Relaxed structures from a DFT study of one Ru atom on free-standing monolayer 1H-WS2 with two neighbouring S vacancies in the upper face

They can include metastable forms and reference structures, such as a clean host or a free molecule. Learned potentials proposed many of the starting structures, and made any amorphous part.

A slab (RuS52W27), relaxed in r2SCAN+rVV10:
80
Lattice="14.2655 8.2362 0 -14.2655 8.2362 0 0 0 17" pbc="T T F"
Ru -11.812 7.815 6.235
S 0.692 15.05 7.316
S -0.832 1.368 7.376
S -10.19 6.804 7.445
S 2.354 1.46 7.47
S 0.783 4.144 7.533
S 11.893 6.878 7.496
S 2.361 12.32 7.529
S -5.551 4.116 7.617
S -2.406 4.116 7.555
S 3.971 4.121 7.624
S 7.138 4.124 7.647
S -7.117 6.871 7.62
S -3.969 6.871 7.632
S -0.804 6.883 7.606
S 2.382 6.862 7.622
S 5.557 6.857 7.648
S 8.727 6.866 7.626
S -8.722 9.625 7.61
S -5.548 9.618 7.647
S -2.383 9.616 7.63
S 0.786 9.597 7.612
S 3.969 9.59 7.624
S 7.143 9.597 7.632
S 10.302 9.626 7.563
S -0.779 12.334 7.554
S 5.565 12.321 7.596
S -3.954 12.362 7.623
W -12.012 7.748 8.941
W 13.529 7.823 8.934
W -2.3 2.248 9.049
W 0.69 2.225 8.981
W 0.807 13.343 9.03
W -0.805 5.009 9.12
W -8.75 7.79 9.143
W 10.37 7.804 9.132
W -2.317 13.318 9.124
W 3.919 13.256 9.094
W -7.143 5.033 9.171
W -3.959 5.019 9.172
W 2.359 5.008 9.157
W 5.543 5.025 9.206
W 8.742 5.046 9.196
W -5.551 7.78 9.201
W -2.378 7.781 9.19
W 0.788 7.771 9.178
W 3.959 7.771 9.199
W 7.153 7.778 9.202
W -10.343 10.494 9.152
W -7.147 10.524 9.199
W -3.951 10.542 9.199
W -0.781 10.542 9.171
W 2.368 10.529 9.157
W 5.551 10.518 9.185
W 8.742 10.524 9.176
S 0.731 3.987 10.642
S -10.482 6.883 10.586
S -12.114 9.464 10.583
S -2.164 15.221 10.632
S -2.327 4.028 10.676
S -5.546 4.116 10.738
S 3.917 4.077 10.735
S -0.793 6.822 10.724
S 2.358 6.83 10.743
S -7.18 6.864 10.734
S 8.793 6.891 10.736
S -8.778 9.588 10.734
S 0.794 9.618 10.735
S 3.948 9.624 10.745
S 10.431 9.613 10.684
S -3.894 12.407 10.731
S 2.326 12.437 10.66
S 5.501 12.379 10.71
S -0.719 12.463 10.674
S -3.957 6.845 10.752
S 5.553 6.861 10.765
S -5.55 9.617 10.762
S -2.359 9.628 10.751
S 7.157 9.617 10.753
S -7.123 12.357 10.762

A slab (RuS52W27), relaxed in r2SCAN+rVV10:
80
Lattice="14.2655 8.2362 0 -14.2655 8.2362 0 0 0 17" pbc="T T F"
Ru -0.862 15.973 6.21
S -0.785 1.504 7.31
S 0.912 15.038 7.31
S -2.511 15.021 7.381
S -11.851 9.628 7.529
S 10.312 9.644 7.541
S -0.756 12.341 7.541
S -5.539 4.137 7.628
S -2.388 4.138 7.558
S 0.844 4.128 7.564
S -10.267 6.9 7.564
S -3.955 6.885 7.646
S -0.774 6.883 7.619
S 8.712 6.873 7.629
S -2.365 9.618 7.641
S 0.814 9.604 7.628
S 3.987 9.602 7.646
S 7.149 9.612 7.641
S -3.956 12.342 7.629
S 2.391 12.333 7.558
S 5.576 12.358 7.619
S 3.992 4.117 7.66
S -7.116 6.887 7.65
S 2.408 6.864 7.65
S 5.565 6.861 7.672
S -8.702 9.632 7.66
S -5.539 9.622 7.672
S -7.121 12.359 7.672
W -0.681 16.077 8.824
W 0.741 2.215 9.023
W -2.292 2.255 9.034
W -11.976 7.768 9.023
W 0.808 13.357 9.034
W -0.771 5.006 9.129
W 10.38 7.831 9.103
W -2.293 13.307 9.103
W 3.951 13.299 9.129
W -7.122 5.046 9.196
W -3.939 5.031 9.18
W 2.387 5.015 9.196
W 5.562 5.033 9.238
W -8.728 7.793 9.196
W -5.534 7.787 9.225
W -2.354 7.785 9.201
W 0.811 7.778 9.196
W 3.978 7.783 9.225
W 7.163 7.792 9.216
W -10.327 10.508 9.197
W -7.124 10.534 9.238
W -3.934 10.541 9.216
W 2.389 10.543 9.18
W 5.566 10.539 9.201
W 8.76 10.536 9.173
W -0.76 10.552 9.173
W -5.51 13.289 9.202
S -2.105 15.255 10.533
S -2.305 4.029 10.672
S 0.75 3.993 10.672
S -5.518 4.118 10.748
S -0.771 6.821 10.735
S -10.431 6.887 10.672
S 8.824 6.907 10.73
S -12.085 9.493 10.655
S 0.809 9.632 10.749
S 10.454 9.617 10.67
S -3.87 12.421 10.731
S 5.523 12.392 10.735
S -0.709 12.479 10.67
S 2.338 12.46 10.672
S 3.944 4.091 10.779
S 2.377 6.847 10.77
S -7.146 6.869 10.77
S -3.929 6.851 10.766
S 5.575 6.877 10.79
S -8.749 9.603 10.779
S -5.521 9.623 10.79
S -2.331 9.634 10.76
S 3.97 9.642 10.766
S 7.18 9.634 10.76
S -7.093 12.375 10.79

A slab (RuS52W27), relaxed in r2SCAN+rVV10:
80
Lattice="14.2655 8.2362 0 -14.2655 8.2362 0 0 0 17" pbc="T T F"
S -0.807 1.413 6.719
S 0.781 15.078 6.772
S 2.365 1.407 6.892
S -2.399 4.132 6.909
S 0.809 4.118 6.928
S -10.272 6.846 6.908
S 11.859 6.851 6.857
S 10.296 9.617 6.925
S -0.787 12.343 6.943
S 2.379 12.337 6.947
S -5.552 4.116 6.988
S 3.968 4.102 7.028
S 7.125 4.118 7.04
S 5.552 6.849 7.042
S -7.132 6.871 7.002
S -3.971 6.878 7
S -0.792 6.886 6.979
S 2.388 6.853 7.016
S 8.721 6.864 7.011
S -8.737 9.625 7.017
S -5.561 9.618 7.029
S -2.381 9.621 7.008
S 0.795 9.606 6.999
S 3.968 9.592 7.016
S 7.139 9.593 7.012
S 5.567 12.331 6.983
S -3.973 12.353 7.001
W 13.511 7.851 8.27
W 0.678 2.229 8.397
W -2.299 2.265 8.393
W -11.956 7.753 8.371
W -3.954 5.021 8.534
W -0.797 5.008 8.49
W -8.748 7.777 8.543
W 10.374 7.803 8.505
W 8.746 10.522 8.545
W -2.335 13.299 8.505
W 0.787 13.344 8.454
W 3.953 13.27 8.504
W 3.902 2.257 8.561
W -7.133 5.03 8.554
W 2.361 5.002 8.56
W 5.539 5.02 8.605
W 8.734 5.042 8.581
W -5.553 7.777 8.577
W -2.376 7.78 8.56
W 0.791 7.772 8.562
W 3.96 7.77 8.591
W 7.152 7.777 8.589
W -7.15 10.521 8.596
W -3.958 10.536 8.578
W -0.781 10.544 8.553
W 2.373 10.535 8.553
W 5.556 10.519 8.57
S 2.109 1.224 10.042
S -2.325 4.027 10.035
S 0.717 3.997 10.041
S -10.424 6.868 10.031
S 10.446 9.621 10.043
S -2.138 15.202 10.013
S -5.529 4.112 10.109
S 3.916 4.074 10.142
S -3.952 6.841 10.12
S -0.795 6.82 10.098
S 2.356 6.834 10.134
S -7.163 6.86 10.12
S 8.801 6.895 10.116
S -8.776 9.585 10.131
S -5.546 9.608 10.146
S -2.36 9.621 10.126
S 0.792 9.619 10.121
S 3.955 9.625 10.134
S 7.167 9.619 10.133
S -3.908 12.395 10.113
S 2.34 12.434 10.062
S 5.527 12.37 10.105
S -0.743 12.453 10.073
S 5.555 6.863 10.157
S -7.122 12.356 10.158
Ru 0.595 15.428 10.281

A slab (RuS52W27, net moment 2 μB), relaxed in r2SCAN+rVV10:
80
Lattice="14.2655 8.2362 0 -14.2655 8.2362 0 0 0 17" pbc="T T F"
S 1.065 14.943 6.668
S 0.787 4.25 6.988
S 11.679 6.782 6.966
S -10.226 6.866 7.043
S -11.838 9.583 7.019
S 2.474 12.221 6.964
S -0.82 12.277 6.994
S -2.401 4.136 7.106
S -0.819 6.894 7.124
S 2.411 6.883 7.126
S -2.415 9.597 7.138
S 0.798 9.578 7.093
S 4.015 9.559 7.133
S 10.273 9.63 7.134
S -4.036 12.295 7.126
S 5.606 12.321 7.118
S -5.546 4.128 7.174
S 3.992 4.089 7.162
S 5.57 6.832 7.195
S -7.136 6.876 7.178
S -3.993 6.876 7.172
S 8.685 6.854 7.178
S -8.739 9.636 7.191
S -5.589 9.599 7.203
S 7.152 9.589 7.183
S -7.145 12.334 7.213
S -0.792 1.196 7.318
Ru -0.626 15.285 8.124
W 0.916 13.241 8.409
W 0.895 2.41 8.489
W -11.953 7.67 8.473
W -0.798 5.038 8.647
W -0.779 10.519 8.64
W 2.399 10.495 8.644
W -2.412 13.243 8.591
W 3.958 13.249 8.599
W -2.402 2.308 8.67
W 3.881 2.257 8.705
W -7.14 5.035 8.723
W -3.956 5.045 8.722
W 2.381 5.044 8.665
W -8.762 7.78 8.712
W -2.391 7.788 8.713
W 0.798 7.779 8.676
W 3.975 7.767 8.726
W 10.278 7.834 8.686
W -3.974 10.517 8.734
W 5.555 10.513 8.714
W 8.729 10.535 8.737
W -5.538 13.257 8.749
W 5.539 5.012 8.767
W -5.567 7.775 8.759
W 7.141 7.764 8.761
W -7.16 10.514 8.78
W -0.511 0.602 9.622
S 2.34 12.401 10.129
S -0.694 12.452 10.093
S -2.17 15.166 10.107
S 0.782 4.087 10.176
S -10.466 6.83 10.155
S -0.783 6.854 10.235
S 0.798 9.623 10.22
S 5.498 12.37 10.242
S -5.546 4.136 10.291
S -2.328 4.094 10.26
S 3.891 4.082 10.279
S -7.189 6.859 10.299
S -3.953 6.863 10.301
S 2.362 6.853 10.258
S 5.541 6.855 10.319
S 8.769 6.867 10.303
S -12.415 9.288 10.3
S -8.821 9.587 10.3
S -5.552 9.603 10.324
S -2.338 9.635 10.261
S 3.951 9.617 10.265
S 7.137 9.619 10.303
S 10.351 9.619 10.296
S -7.131 12.351 10.332
S -3.9 12.37 10.269

A slab (RuS52W27), relaxed in r2SCAN+rVV10:
80
Lattice="14.2655 8.2362 0 -14.2655 8.2362 0 0 0 17" pbc="T T F"
Ru 0.813 0.469 6.266
S -0.951 1.399 7.277
S 0.735 14.951 7.278
S 2.514 1.453 7.379
S 0.812 4.133 7.441
S -10.281 6.874 7.441
S 11.877 6.858 7.406
S -2.429 4.134 7.482
S -0.8 6.881 7.543
S 10.26 9.627 7.501
S -0.798 12.309 7.501
S 2.366 12.303 7.482
S 5.558 12.34 7.543
S -5.565 4.124 7.564
S 4.005 4.133 7.579
S 7.147 4.127 7.615
S -7.131 6.88 7.57
S -3.979 6.88 7.578
S 2.392 6.857 7.57
S 5.563 6.86 7.608
S 8.719 6.863 7.578
S -8.684 9.639 7.579
S -5.544 9.625 7.608
S -2.386 9.61 7.583
S 0.788 9.592 7.564
S 3.968 9.587 7.578
S 7.129 9.602 7.583
S -3.962 12.357 7.578
W 13.512 7.802 8.808
W 0.722 2.209 8.86
W -11.991 7.758 8.86
W -2.357 2.271 8.98
W -0.795 4.994 9.039
W 0.788 13.296 8.98
W 3.927 13.288 9.039
W 3.968 2.291 9.118
W -7.149 5.042 9.122
W -3.967 5.029 9.113
W 2.367 4.998 9.1
W -8.754 7.788 9.1
W -2.377 7.773 9.135
W 0.792 7.761 9.122
W 10.369 7.799 9.07
W -0.784 10.528 9.125
W 2.371 10.523 9.113
W 5.542 10.528 9.135
W 8.725 10.53 9.125
W -2.327 13.318 9.07
W 5.556 5.035 9.174
W 8.746 5.05 9.158
W -5.556 7.784 9.155
W 3.963 7.769 9.155
W 7.154 7.786 9.159
W -7.127 10.531 9.174
W -3.946 10.54 9.159
S 2.155 1.245 10.487
S 0.727 3.939 10.549
S -10.491 6.897 10.549
S -2.328 4.041 10.604
S 12.135 7.007 10.557
S 10.414 9.612 10.625
S -0.734 12.45 10.626
S 2.335 12.436 10.604
S -5.55 4.124 10.686
S 3.924 4.093 10.703
S 7.155 4.132 10.734
S -3.957 6.845 10.7
S -0.788 6.796 10.657
S 2.356 6.817 10.689
S -7.184 6.869 10.689
S 5.558 6.873 10.729
S 8.805 6.903 10.69
S -8.759 9.589 10.703
S -5.534 9.614 10.729
S -2.354 9.612 10.706
S 0.796 9.605 10.686
S 3.949 9.624 10.7
S 7.147 9.629 10.706
S -3.886 12.411 10.69
S 5.491 12.393 10.657

A slab (RuS52W27, net moment 2 μB), relaxed in r2SCAN+rVV10:
80
Lattice="14.2655 8.2362 0 -14.2655 8.2362 0 0 0 17" pbc="T T F"
S 0.808 4.412 6.712
S 2.419 1.41 6.833
S -0.786 1.496 6.83
S -10.119 6.81 6.796
S 2.511 12.291 6.799
S 3.967 4.135 6.935
S -2.399 4.195 6.88
S -0.815 7.015 6.929
S 2.399 6.981 6.93
S 4.023 9.613 6.947
S 5.667 12.307 6.922
S 0.913 15.113 6.886
S -5.489 4.104 6.968
S 7.064 4.096 7.006
S 8.685 6.827 7.014
S -7.073 6.852 6.963
S -3.951 6.908 6.979
S 5.552 6.862 6.977
S -8.735 9.626 6.963
S -5.602 9.583 7.009
S 7.197 9.587 6.977
S 10.344 9.579 6.968
S -2.394 9.687 7.005
S 0.771 9.702 6.961
S -4.153 12.255 6.951
S -0.853 12.449 7.038
S -2.493 14.983 7.022
W 0.771 2.664 8.236
W -11.663 7.615 8.347
W -2.289 2.379 8.39
W -0.784 5.138 8.423
W 1.075 13.245 8.396
W 4.055 13.24 8.436
Ru 0.257 0.329 8.495
W 3.895 2.29 8.471
W -7.074 5.018 8.519
W 5.492 5.034 8.548
W -3.919 5.061 8.523
W 2.371 5.119 8.451
W -8.694 7.76 8.5
W -2.382 7.849 8.544
W 3.981 7.813 8.524
W 0.798 7.865 8.504
W 5.609 10.515 8.518
W 8.789 10.516 8.535
W 2.431 10.552 8.491
W 8.625 4.982 8.589
W -5.544 7.762 8.559
W 7.122 7.767 8.555
W 10.256 7.765 8.577
W -7.196 10.502 8.57
W -4.042 10.495 8.584
W -0.794 10.615 8.55
W -2.717 13.121 8.589
W -0.907 14.893 8.72
S 2.035 1.229 9.904
S -2.27 4.126 10.024
S 0.762 4.206 9.992
S -10.276 6.798 10.046
S 10.48 9.651 10.047
S -0.715 12.61 10.03
S -5.486 4.116 10.09
S 3.862 4.104 10.059
S 7.023 4.093 10.142
S -7.133 6.838 10.095
S -3.93 6.871 10.112
S -0.777 6.917 10.055
S 2.37 6.913 10.061
S 5.516 6.87 10.113
S 8.657 6.857 10.135
S -8.833 9.584 10.08
S -5.619 9.559 10.142
S 3.996 9.638 10.078
S 7.186 9.615 10.101
S -2.365 9.668 10.126
S 0.816 9.69 10.078
S 5.6 12.345 10.06
S 2.492 12.389 10.058
S -4.153 12.241 10.226
S 11.66 6.755 10.288

A slab (RuS52W27, net moment 2 μB), relaxed in r2SCAN+rVV10:
80
Lattice="14.2655 8.2362 0 -14.2655 8.2362 0 0 0 17" pbc="T T F"
S -1.415 1.216 6.543
S 0.819 14.995 6.748
S -11.307 9.402 6.772
S -2.514 14.97 6.948
Ru 0.765 1.288 7.037
S -10.138 6.741 7.036
S 10.157 9.635 7.134
S -0.792 12.308 7.094
S 2.394 12.292 7.089
S -5.551 4.126 7.249
S -2.416 4.173 7.169
S 8.666 6.842 7.216
S -7.08 6.858 7.248
S -0.808 6.915 7.243
S -8.595 9.621 7.244
S -2.391 9.621 7.247
S 0.791 9.595 7.216
S 3.976 9.588 7.241
S -4 12.324 7.221
S 5.608 12.303 7.207
S 3.968 4.123 7.257
S 7.128 4.114 7.287
S 0.78 4.167 7.252
S 5.543 6.85 7.281
S -3.969 6.885 7.271
S 2.386 6.871 7.271
S -5.532 9.61 7.293
S 7.112 9.588 7.256
W 13.397 7.794 8.181
W -11.86 7.681 8.341
W 0.807 13.365 8.517
W -2.377 2.239 8.56
W 10.341 7.785 8.665
W -10.284 10.478 8.728
W 3.959 13.247 8.673
W -2.335 13.302 8.666
W -7.13 5.028 8.806
W -3.961 5.029 8.805
W 2.373 5.033 8.827
W 5.539 5.023 8.845
W 8.735 5.044 8.812
W -0.816 5.07 8.782
W -8.721 7.755 8.75
W -5.54 7.779 8.849
W -2.382 7.81 8.824
W 0.787 7.8 8.812
W 3.966 7.79 8.832
W 7.141 7.772 8.827
W -3.946 10.546 8.83
W 2.368 10.543 8.754
W 5.546 10.516 8.811
W 8.703 10.524 8.798
W -0.774 10.562 8.759
W 0.592 2.459 8.866
W -7.107 10.525 8.858
S 12.17 7.034 10.074
S -12.086 9.417 10.096
S -10.483 6.872 10.159
S 10.436 9.586 10.24
S -0.694 12.525 10.207
S 2.3 12.487 10.204
S -2.34 3.992 10.277
S 8.819 6.901 10.333
S -8.765 9.566 10.347
S 0.795 9.663 10.344
S -3.87 12.434 10.332
S 5.496 12.38 10.329
S 3.934 4.038 10.366
S -5.541 4.11 10.375
S 7.153 4.137 10.405
S -3.945 6.849 10.396
S -7.178 6.859 10.372
S -0.809 6.887 10.371
S 2.376 6.878 10.383
S 5.551 6.864 10.401
S -5.52 9.617 10.418
S 7.144 9.607 10.386
S -2.335 9.668 10.373
S 3.934 9.651 10.367
S 0.742 4.241 10.457

A slab (RuS52W27, net moment 2 μB), relaxed in r2SCAN+rVV10:
80
Lattice="14.2655 8.2362 0 -14.2655 8.2362 0 0 0 17" pbc="T T F"
S -0.809 1.732 6.53
S 2.396 1.403 6.878
S -2.442 4.212 6.9
S 0.845 4.236 6.866
S 2.415 12.327 6.941
S 0.755 15.074 6.883
S -5.564 4.123 7.028
S 3.994 4.136 7.017
S -10.319 6.872 6.978
S -7.156 6.88 7.047
S -4 6.906 7.032
S -0.806 6.939 6.976
S 2.407 6.907 7.008
S -8.724 9.622 7.044
S 0.781 9.632 7.03
S 3.995 9.609 7.035
S 10.307 9.591 6.984
S -0.866 12.326 7.05
S 5.556 12.357 7.028
S 7.152 4.131 7.091
S 5.583 6.869 7.066
S 8.767 6.866 7.117
S -5.567 9.63 7.081
S -2.4 9.632 7.064
S 7.16 9.604 7.059
S -3.952 12.375 7.12
S -2.343 15.09 7.108
Ru 13.557 8.213 8.144
W 0.729 2.336 8.288
W -2.283 2.339 8.353
W -12.003 7.781 8.44
W -0.794 5.055 8.458
W 2.38 5.053 8.536
W 0.771 13.214 8.493
W 3.931 13.285 8.549
W 3.904 2.288 8.551
W -7.142 5.043 8.599
W 5.543 5.036 8.625
W -3.973 5.053 8.562
W -8.773 7.786 8.588
W -5.576 7.785 8.622
W -2.389 7.785 8.592
W 0.796 7.788 8.567
W 3.975 7.79 8.605
W 7.154 7.791 8.642
W -7.162 10.528 8.64
W -0.798 10.521 8.626
W 2.388 10.532 8.57
W 5.564 10.535 8.605
W 8.765 10.533 8.593
W 10.399 7.774 8.657
W -3.975 10.52 8.654
W -2.371 13.242 8.732
W -5.539 13.271 8.676
W -0.248 15.151 9.848
S 2.136 1.337 10.003
S 0.731 4.035 9.985
S -2.305 4.066 10.017
S -5.529 4.128 10.149
S 3.904 4.1 10.138
S -0.785 6.823 10.102
S -10.472 6.895 10.084
S 2.364 6.852 10.135
S 0.82 9.598 10.149
S 10.501 9.671 10.071
S 2.352 12.396 10.105
S 5.516 12.384 10.143
S 7.103 4.119 10.212
S -7.189 6.868 10.167
S -3.964 6.852 10.158
S 5.543 6.872 10.186
S 8.742 6.901 10.208
S -8.81 9.605 10.157
S -5.582 9.596 10.204
S -2.373 9.584 10.192
S 3.965 9.629 10.159
S 7.175 9.64 10.176
S -0.723 12.354 10.241
S -3.986 12.309 10.251
S -2.52 14.975 10.47

A slab (RuS52W27), relaxed in r2SCAN+rVV10:
80
Lattice="14.2655 8.2362 0 -14.2655 8.2362 0 0 0 17" pbc="T T F"
S -0.743 2.177 5.884
Ru -0.825 0.683 7.316
S 0.732 15.248 7.806
S -2.37 4.027 7.891
S 0.8 4.03 7.882
S -3.955 6.842 7.948
S -0.786 6.846 7.914
S 2.388 6.827 7.949
S -10.296 6.881 7.906
S -11.907 9.589 7.88
S -2.368 9.616 7.949
S 0.799 9.604 7.938
S 10.345 9.601 7.938
S 5.557 12.342 7.948
S -0.767 12.386 7.919
S 2.346 12.379 7.905
S -5.542 4.097 7.954
S 3.978 4.085 7.968
S 5.561 6.847 7.987
S -7.126 6.863 7.963
S 8.744 6.87 7.999
S 11.969 7.049 7.958
S -8.722 9.609 7.976
S -5.54 9.612 7.977
S 3.968 9.598 7.96
S 7.154 9.592 7.976
S -7.116 12.351 7.993
S -3.924 12.391 7.98
W 0.658 2.13 9.355
W -2.233 2.16 9.394
W -0.782 4.958 9.428
W -11.955 7.752 9.414
W 0.787 13.391 9.431
W -7.127 5.026 9.516
W -3.936 4.987 9.494
W 2.363 4.969 9.497
W 5.546 5.014 9.547
W -8.733 7.773 9.518
W -5.533 7.765 9.525
W -2.36 7.76 9.496
W 0.794 7.754 9.49
W 3.955 7.763 9.526
W -10.343 10.489 9.52
W -7.132 10.514 9.545
W -3.937 10.535 9.524
W -0.772 10.544 9.496
W 2.368 10.542 9.495
W 5.553 10.518 9.523
W 8.753 10.517 9.526
W -5.519 13.278 9.549
W -2.295 13.335 9.508
W 3.937 13.287 9.47
W 7.148 7.773 9.552
W 10.355 7.811 9.55
W -0.688 16.046 9.569
S 2.17 1.266 10.999
S 0.728 3.941 10.977
S -2.298 3.981 10.989
S -0.782 6.79 11.027
S -10.4 6.861 11.033
S -0.719 12.442 11.038
S 2.326 12.443 11.02
S -5.522 4.112 11.075
S 3.925 4.076 11.087
S -3.927 6.824 11.064
S 2.351 6.814 11.063
S -7.138 6.854 11.081
S 5.538 6.856 11.102
S 8.754 6.87 11.112
S -8.753 9.589 11.093
S -5.523 9.601 11.09
S -2.344 9.605 11.065
S 0.797 9.602 11.054
S 3.944 9.619 11.073
S 7.155 9.616 11.097
S 10.447 9.635 11.053
S -7.119 12.346 11.107
S -3.888 12.383 11.076
S 5.52 12.369 11.059
S -2.252 15.17 11.116

A slab (RuS52W27, net moment 2 μB), relaxed in r2SCAN+rVV10:
80
Lattice="14.2655 8.2362 0 -14.2655 8.2362 0 0 0 17" pbc="T T F"
S 1.28 14.937 6.621
S 11.454 6.726 6.859
S 2.501 12.222 6.998
S -0.813 12.337 6.998
S -0.793 1.364 7.095
S 2.399 1.387 7.104
S -2.403 4.164 7.111
S 0.814 4.166 7.12
S -10.167 6.876 7.091
S 0.799 9.587 7.14
S 10.255 9.618 7.146
S -5.543 4.129 7.198
S 3.965 4.111 7.237
S -7.108 6.876 7.212
S -3.976 6.89 7.205
S -0.799 6.88 7.175
S 2.392 6.861 7.207
S 8.632 6.859 7.226
S -8.716 9.626 7.231
S -5.578 9.605 7.238
S -2.4 9.612 7.168
S 4.002 9.558 7.19
S 7.135 9.588 7.216
S -4.06 12.292 7.151
S 5.622 12.318 7.151
S 7.1 4.107 7.251
S 5.538 6.837 7.252
Ru -0.718 15.301 7.517
W 0.967 13.318 8.387
W -11.905 7.664 8.516
W -2.387 2.302 8.636
W 0.782 2.301 8.635
W -2.442 13.312 8.574
W 3.987 13.25 8.633
W -3.957 5.045 8.745
W -0.799 5.012 8.697
W -2.375 7.798 8.75
W 0.791 7.788 8.738
W 10.288 7.789 8.725
W 2.392 10.518 8.689
W -0.775 10.566 8.658
W -7.125 5.035 8.758
W 2.363 5.027 8.764
W 5.528 5.017 8.823
W -8.716 7.778 8.758
W -5.547 7.78 8.794
W 3.956 7.77 8.792
W 7.112 7.78 8.809
W -10.345 10.491 8.765
W -7.15 10.519 8.815
W -3.964 10.528 8.763
W 5.556 10.518 8.758
W 8.721 10.535 8.76
W -5.556 13.26 8.782
W 13.399 8.436 9.235
S -0.681 12.553 10.052
S -10.431 6.822 10.203
S -12.068 9.425 10.202
S 2.332 12.451 10.15
S 0.738 4.042 10.268
S -5.535 4.132 10.323
S -2.341 4.059 10.262
S -0.791 6.845 10.285
S -7.154 6.854 10.342
S -3.935 6.867 10.332
S 2.343 6.864 10.333
S 8.741 6.875 10.333
S 11.921 6.904 10.346
S 3.939 9.639 10.315
S 7.14 9.633 10.348
S 10.37 9.62 10.278
S -2.319 9.665 10.286
S 0.779 9.666 10.26
S -3.89 12.391 10.284
S 5.513 12.374 10.284
S 3.906 4.077 10.354
S 5.527 6.861 10.379
S -8.773 9.585 10.352
S -5.533 9.614 10.357
S -7.129 12.353 10.376

A slab (RuS52W27, net moment 2 μB), relaxed in r2SCAN+rVV10:
80
Lattice="14.2655 8.2362 0 -14.2655 8.2362 0 0 0 17" pbc="T T F"
S -0.96 2.003 6.573
S 1.247 14.653 6.576
S 2.402 1.395 6.838
Ru 0.142 0.091 6.992
S 0.823 4.354 6.979
S -10.09 6.784 6.979
S -2.484 4.25 7.119
S 2.432 12.209 7.12
S -5.55 4.117 7.233
S 3.973 4.135 7.154
S 7.131 4.125 7.24
S -7.079 6.859 7.213
S -3.98 6.913 7.245
S 2.393 6.924 7.212
S 11.901 6.878 7.237
S -0.818 6.967 7.186
S -8.705 9.621 7.154
S 0.784 9.619 7.233
S 3.99 9.581 7.245
S 7.147 9.589 7.25
S 10.274 9.62 7.174
S -0.803 12.335 7.174
S 5.618 12.292 7.186
S 5.55 6.861 7.251
S 8.711 6.86 7.252
S -5.555 9.624 7.252
S -2.394 9.643 7.25
S -3.975 12.362 7.253
W 0.651 2.438 8.295
W -11.835 7.593 8.296
W 3.863 2.238 8.615
W -2.315 2.352 8.563
W 0.872 13.303 8.565
W 2.353 5.035 8.697
W -0.808 5.071 8.651
W -8.735 7.768 8.698
W 3.981 13.249 8.651
W -7.129 5.033 8.782
W 5.518 5.01 8.783
W 8.71 5.036 8.818
W -3.98 5.064 8.784
W 13.393 7.74 8.812
W -5.559 7.795 8.814
W -2.386 7.812 8.804
W 0.787 7.793 8.782
W 3.965 7.773 8.814
W 7.133 7.771 8.82
W 10.327 7.79 8.787
W -7.174 10.522 8.784
W -3.975 10.54 8.82
W 2.389 10.505 8.785
W 5.566 10.512 8.804
W 8.74 10.526 8.793
W -0.787 10.554 8.794
W -2.362 13.296 8.788
S 2.001 1.164 9.89
S 0.715 3.977 10.134
S -10.47 6.878 10.135
S -2.305 4.062 10.234
S 2.359 12.456 10.235
S 3.865 4.01 10.257
S -0.793 6.827 10.314
S 2.353 6.814 10.331
S -7.195 6.878 10.331
S -8.867 9.59 10.257
S 10.468 9.659 10.271
S 5.509 12.384 10.314
S -0.674 12.483 10.272
S -5.544 4.121 10.358
S 7.093 4.103 10.36
S 5.532 6.828 10.372
S -3.961 6.875 10.375
S 8.735 6.883 10.368
S 11.862 6.857 10.427
S -5.593 9.625 10.373
S -2.369 9.645 10.376
S 0.791 9.622 10.359
S 3.967 9.616 10.375
S 7.162 9.61 10.375
S -3.944 12.372 10.369

A slab (RuS52W27, net moment 2 μB), relaxed in r2SCAN+rVV10:
80
Lattice="14.2655 8.2362 0 -14.2655 8.2362 0 0 0 17" pbc="T T F"
S -0.781 1.611 6.729
S 11.743 6.779 6.93
S 2.503 12.277 6.925
S -2.427 4.246 6.958
S 0.824 4.179 7.009
S 10.259 9.662 6.961
S -0.846 12.304 7.015
S 2.365 1.39 7.063
S 3.967 4.107 7.121
S 7.122 4.113 7.141
S -5.558 4.165 7.062
S 5.538 6.837 7.105
S -10.301 6.882 7.065
S -7.135 6.904 7.113
S -3.983 6.931 7.103
S -0.807 6.924 7.066
S 2.382 6.861 7.09
S 8.655 6.852 7.053
S -8.732 9.624 7.141
S -2.379 9.633 7.128
S 0.782 9.598 7.077
S 4.002 9.561 7.06
S 7.132 9.608 7.06
S -3.979 12.346 7.113
S 5.584 12.361 7.066
S -5.558 9.639 7.151
S 0.633 15.169 7.3
Ru 12.988 8.227 8.222
W -2.308 2.401 8.43
W 0.693 2.335 8.482
W 10.276 7.8 8.532
W 0.878 13.076 8.461
W 2.36 5.032 8.65
W -7.125 5.054 8.646
W -3.964 5.071 8.621
W -0.807 5.055 8.572
W -11.886 7.797 8.636
W 0.793 7.781 8.645
W 7.125 7.788 8.645
W 2.417 10.488 8.596
W 5.563 10.521 8.627
W 8.728 10.554 8.593
W -2.368 13.258 8.642
W 3.965 13.261 8.593
W 3.914 2.284 8.677
W 5.534 5.033 8.693
W 8.722 5.058 8.675
W -8.737 7.779 8.675
W -5.556 7.802 8.696
W -2.38 7.801 8.672
W 3.965 7.766 8.659
W -7.151 10.533 8.714
W -0.769 10.55 8.662
W -3.955 10.551 8.704
W 0.063 15.075 9.641
S -2.336 4.079 10.125
S 0.701 4.055 10.143
S 11.94 6.98 10.118
S 10.423 9.66 10.062
S 2.4 12.332 10.136
S 2.167 1.359 10.179
S -5.529 4.12 10.187
S 3.919 4.11 10.243
S -10.372 6.836 10.206
S -0.789 6.843 10.195
S -7.151 6.861 10.24
S -3.955 6.864 10.233
S 2.361 6.853 10.22
S 5.549 6.878 10.233
S 8.75 6.927 10.186
S -2.344 9.636 10.246
S 0.829 9.615 10.196
S 3.981 9.609 10.198
S 7.167 9.635 10.188
S -3.942 12.404 10.245
S 5.542 12.359 10.18
S -0.708 12.497 10.246
S 7.135 4.144 10.257
S -8.769 9.6 10.255
S -5.548 9.627 10.271
